Relaxed structures: P63/mmc MoS2(0001) on Pnma K2SO4(100)

6 cells of MoS2(0001) on 1 of K2SO4(100), with [1-100] along [010]; the film is strained by +4.2% and +3.2% in the plane and −1.5% along its normal. The learned potential PET-MAD placed the film on the substrate, for up to three pairs of terminations. DFT then relaxed up to 6 Å on each side of the interface, with the rest of the substrate held and the rest of the film rigid, and the same atoms of each slab alone.

The interface (20 K, 24 Mo, 40 O and 58 S atoms), relaxed in r2SCAN+rVV10:
142
Lattice="5.6761 0 0 0 9.9218 0 0 0 56" pbc="T T F"
K 4.249 3.037 6.739
O 4.268 5.693 7.091
O 0.194 1.548 8.084
O 2.623 1.56 8.094
K 4.257 8.81 8.106
O 1.417 9.376 8.193
S 1.409 0.87 8.617
S 4.258 5.687 8.568
O 4.255 4.269 9.055
O 3.048 6.364 9.092
O 5.46 6.365 9.107
K 1.418 4.14 9.393
O 1.403 0.972 10.099
K 4.256 1.955 10.38
K 1.421 7.962 10.504
O 4.256 9.091 10.756
K 4.257 5.862 11.762
O 0.206 3.483 11.964
O 2.627 3.475 11.964
O 1.423 5.569 11.99
S 4.257 9.126 12.235
S 1.419 4.166 12.486
O 4.257 0.606 12.726
O 3.049 8.445 12.755
O 5.465 8.445 12.755
K 1.419 0.895 12.953
O 1.419 4.128 13.959
K 4.257 2.959 14.115
K 1.419 6.963 14.294
O 4.257 5.793 14.45
K 4.257 9.027 15.457
O 0.211 1.477 15.655
O 2.627 1.477 15.655
O 1.419 9.316 15.683
S 4.257 5.756 15.923
S 1.419 0.795 16.173
O 4.257 4.355 16.414
O 3.049 6.438 16.442
O 5.465 6.438 16.442
K 1.419 4.066 16.64
O 1.419 0.832 17.646
K 4.257 2.002 17.803
K 1.419 7.92 17.982
O 4.257 9.089 18.138
K 4.257 5.856 19.144
O 0.211 3.484 19.342
O 2.627 3.484 19.342
O 1.419 5.567 19.371
S 4.254 9.125 19.613
S 1.42 4.165 19.864
O 4.259 0.608 20.108
O 3.042 8.443 20.13
O 5.465 8.439 20.132
K 1.43 0.905 20.333
O 1.417 4.127 21.342
K 4.299 3.031 21.617
K 1.37 6.918 21.707
O 4.2 5.92 21.977
K 4.305 9.18 22.706
O 0.269 1.425 23.01
O 2.681 1.459 23.046
O 1.505 9.269 22.996
S 1.477 0.746 23.534
S 4.178 5.857 23.461
O 4.505 4.491 23.924
O 2.815 6.223 23.943
K 1.485 3.82 24.034
O 5.161 6.838 23.995
O 1.458 0.701 25.01
K 1.417 7.926 25.229
S 3.291 1.219 27.901
S 0.45 2.872 27.899
S 3.29 4.527 27.901
S 0.455 6.177 27.917
S 3.304 7.837 27.922
S 0.448 9.492 27.924
Mo 5.181 1.224 29.427
Mo 2.346 2.872 29.421
Mo 5.184 4.522 29.425
Mo 2.351 6.176 29.433
Mo 5.192 7.835 29.441
Mo 2.349 9.495 29.433
S 3.29 1.226 30.949
S 0.453 2.874 30.944
S 3.292 4.521 30.946
S 0.456 6.173 30.952
S 3.292 7.836 30.954
S 0.454 9.496 30.955
S 5.195 1.221 34.039
S 2.357 2.875 34.039
S 5.195 4.528 34.039
S 2.357 6.182 34.039
S 5.195 7.835 34.039
S 2.357 9.489 34.039
Mo 3.299 1.221 35.563
Mo 0.461 2.875 35.563
Mo 3.299 4.528 35.563
Mo 0.461 6.182 35.563
Mo 3.299 7.835 35.563
Mo 0.461 9.489 35.563
S 5.193 1.22 37.088
S 2.355 2.873 37.088
S 5.193 4.527 37.088
S 2.355 6.181 37.088
S 5.193 7.834 37.088
S 2.355 9.488 37.088
S 3.295 1.217 40.148
S 0.457 2.871 40.148
S 3.295 4.525 40.148
S 0.457 6.178 40.148
S 3.295 7.832 40.148
S 0.457 9.486 40.148
Mo 5.19 1.216 41.671
Mo 2.352 2.87 41.671
Mo 5.19 4.524 41.671
Mo 2.352 6.177 41.671
Mo 5.19 7.831 41.671
Mo 2.352 9.485 41.671
S 3.295 1.215 43.196
S 0.457 2.868 43.196
S 3.295 4.522 43.196
S 0.457 6.176 43.196
S 3.295 7.829 43.196
S 0.457 9.483 43.196
S 5.198 1.221 46.233
S 2.36 2.875 46.233
S 5.198 4.528 46.233
S 2.36 6.182 46.233
S 5.198 7.835 46.233
S 2.36 9.489 46.233
Mo 3.303 1.22 47.758
Mo 0.465 2.873 47.758
Mo 3.303 4.527 47.758
Mo 0.465 6.181 47.758
Mo 3.303 7.834 47.758
Mo 0.465 9.488 47.758
S 5.198 1.22 49.281
S 2.36 2.873 49.281
S 5.198 4.527 49.281
S 2.36 6.181 49.281
S 5.198 7.834 49.281
S 2.36 9.488 49.281

The strained slab of P63/mmc MoS2(0001) alone (24 Mo and 48 S atoms), relaxed in r2SCAN+rVV10:
72
Lattice="5.6761 0 0 0 9.9218 0 0 0 34.56" pbc="T T F"
S 3.287 1.221 6.604
S 0.449 2.875 6.603
S 3.287 4.528 6.603
S 0.449 6.182 6.603
S 3.286 7.835 6.603
S 0.449 9.489 6.603
Mo 5.181 1.221 8.122
Mo 2.343 2.874 8.122
Mo 5.181 4.528 8.122
Mo 2.343 6.182 8.122
Mo 5.181 7.835 8.122
Mo 2.343 9.489 8.122
S 3.287 1.22 9.641
S 0.449 2.874 9.641
S 3.287 4.528 9.641
S 0.449 6.181 9.641
S 3.287 7.835 9.641
S 0.449 9.488 9.641
S 5.188 1.214 12.7
S 2.35 2.868 12.7
S 5.188 4.522 12.7
S 2.35 6.175 12.7
S 5.188 7.829 12.7
S 2.35 9.482 12.7
Mo 3.293 1.214 14.225
Mo 0.455 2.868 14.225
Mo 3.293 4.522 14.225
Mo 0.455 6.175 14.225
Mo 3.293 7.829 14.225
Mo 0.455 9.482 14.225
S 5.186 1.213 15.749
S 2.348 2.867 15.749
S 5.186 4.521 15.749
S 2.348 6.174 15.749
S 5.186 7.828 15.749
S 2.348 9.481 15.749
S 3.288 1.211 18.809
S 0.45 2.864 18.809
S 3.288 4.518 18.809
S 0.45 6.172 18.809
S 3.288 7.825 18.809
S 0.45 9.479 18.809
Mo 5.184 1.21 20.333
Mo 2.346 2.863 20.333
Mo 5.184 4.517 20.333
Mo 2.346 6.171 20.333
Mo 5.184 7.824 20.333
Mo 2.346 9.478 20.333
S 3.288 1.208 21.858
S 0.45 2.862 21.858
S 3.288 4.516 21.858
S 0.45 6.169 21.858
S 3.288 7.823 21.858
S 0.45 9.476 21.858
S 5.192 1.214 24.895
S 2.354 2.868 24.895
S 5.192 4.522 24.895
S 2.354 6.175 24.895
S 5.192 7.829 24.895
S 2.354 9.482 24.895
Mo 3.296 1.213 26.42
Mo 0.458 2.867 26.42
Mo 3.296 4.521 26.42
Mo 0.458 6.174 26.42
Mo 3.296 7.828 26.42
Mo 0.458 9.482 26.42
S 5.191 1.213 27.943
S 2.353 2.867 27.943
S 5.191 4.52 27.943
S 2.353 6.174 27.943
S 5.191 7.827 27.943
S 2.353 9.481 27.943

The interface (20 K, 24 Mo, 40 O and 58 S atoms), relaxed in r2SCAN+rVV10:
142
Lattice="5.6761 0 0 0 9.9218 0 0 0 56" pbc="T T F"
O 4.25 6.529 7.126
K 1.416 6.907 7.11
K 4.255 9.183 8.154
O 0.205 1.419 8.318
O 2.629 1.413 8.328
O 4.252 4.368 8.311
O 1.412 9.233 8.287
S 4.253 5.831 8.45
S 1.414 0.725 8.801
K 1.42 3.888 9.221
O 3.036 6.262 9.198
O 5.475 6.259 9.192
O 1.407 0.703 10.29
K 4.26 2.004 10.372
K 1.419 7.905 10.651
O 4.256 9.077 10.77
K 4.258 5.894 11.79
O 0.206 3.488 11.966
O 2.627 3.48 11.965
O 1.423 5.571 12.017
S 4.257 9.128 12.244
S 1.419 4.166 12.497
O 4.257 0.606 12.738
O 3.049 8.445 12.766
O 5.465 8.445 12.766
K 1.419 0.895 12.964
O 1.419 4.128 13.97
K 4.257 2.959 14.127
K 1.419 6.963 14.306
O 4.257 5.793 14.462
K 4.257 9.027 15.468
O 0.211 1.477 15.666
O 2.627 1.477 15.666
O 1.419 9.316 15.695
S 4.257 5.756 15.935
S 1.419 0.795 16.185
O 4.257 4.355 16.425
O 3.049 6.438 16.454
O 5.465 6.438 16.454
K 1.419 4.066 16.652
O 1.419 0.832 17.658
K 4.257 2.002 17.814
K 1.419 7.92 17.994
O 4.257 9.089 18.15
K 4.257 5.856 19.156
O 0.211 3.484 19.354
O 2.627 3.484 19.354
O 1.419 5.567 19.382
S 4.258 9.144 19.628
S 1.419 4.167 19.878
O 4.257 0.631 20.087
O 3.048 8.461 20.162
O 5.468 8.461 20.162
K 1.422 0.926 20.291
O 1.419 4.122 21.355
K 4.258 2.948 21.46
K 1.428 6.957 21.781
O 4.25 5.713 21.876
O 0.203 1.207 22.795
O 2.643 1.228 22.826
K 4.258 8.808 22.856
S 4.262 5.678 23.365
S 1.417 0.789 23.555
O 1.428 9.245 23.689
O 4.262 4.247 23.827
O 5.483 6.346 23.856
O 3.054 6.354 23.875
K 1.429 4.197 24.047
O 1.392 1.477 24.878
K 4.29 1.891 24.852
S 2.707 5.069 27.543
S 5.54 6.728 27.538
S 2.704 8.385 27.539
S 5.544 0.108 27.557
S 2.712 1.766 27.59
S 5.553 3.422 27.562
Mo 1.763 0.106 29.076
Mo 4.608 1.764 29.091
Mo 1.769 3.425 29.084
Mo 4.601 5.08 29.067
Mo 1.76 6.729 29.058
Mo 4.597 8.376 29.068
S 5.545 0.1 30.598
S 2.708 1.763 30.607
S 5.547 3.43 30.598
S 2.709 5.085 30.589
S 5.546 6.728 30.585
S 2.704 8.372 30.588
S 1.772 0.111 33.683
S 4.61 1.765 33.683
S 1.772 3.418 33.683
S 4.61 5.072 33.683
S 1.772 6.726 33.683
S 4.61 8.379 33.683
Mo 5.553 0.111 35.207
Mo 2.715 1.765 35.207
Mo 5.553 3.418 35.207
Mo 2.715 5.072 35.207
Mo 5.553 6.726 35.207
Mo 2.715 8.379 35.207
S 1.77 0.11 36.732
S 4.608 1.764 36.732
S 1.77 3.417 36.732
S 4.608 5.071 36.732
S 1.77 6.725 36.732
S 4.608 8.378 36.732
S 5.548 0.108 39.792
S 2.71 1.761 39.792
S 5.548 3.415 39.792
S 2.71 5.069 39.792
S 5.548 6.722 39.792
S 2.71 8.376 39.792
Mo 1.768 0.107 41.315
Mo 4.606 1.76 41.315
Mo 1.768 3.414 41.315
Mo 4.606 5.067 41.315
Mo 1.768 6.721 41.315
Mo 4.606 8.375 41.315
S 5.548 0.105 42.84
S 2.71 1.759 42.84
S 5.548 3.412 42.84
S 2.71 5.066 42.84
S 5.548 6.72 42.84
S 2.71 8.373 42.84
S 1.776 0.111 45.877
S 4.614 1.765 45.877
S 1.776 3.418 45.877
S 4.614 5.072 45.877
S 1.776 6.726 45.877
S 4.614 8.379 45.877
Mo 5.556 0.11 47.402
Mo 2.718 1.764 47.402
Mo 5.556 3.417 47.402
Mo 2.718 5.071 47.402
Mo 5.556 6.725 47.402
Mo 2.718 8.378 47.402
S 1.775 0.11 48.925
S 4.613 1.763 48.925
S 1.775 3.417 48.925
S 4.613 5.071 48.925
S 1.775 6.724 48.925
S 4.613 8.378 48.925
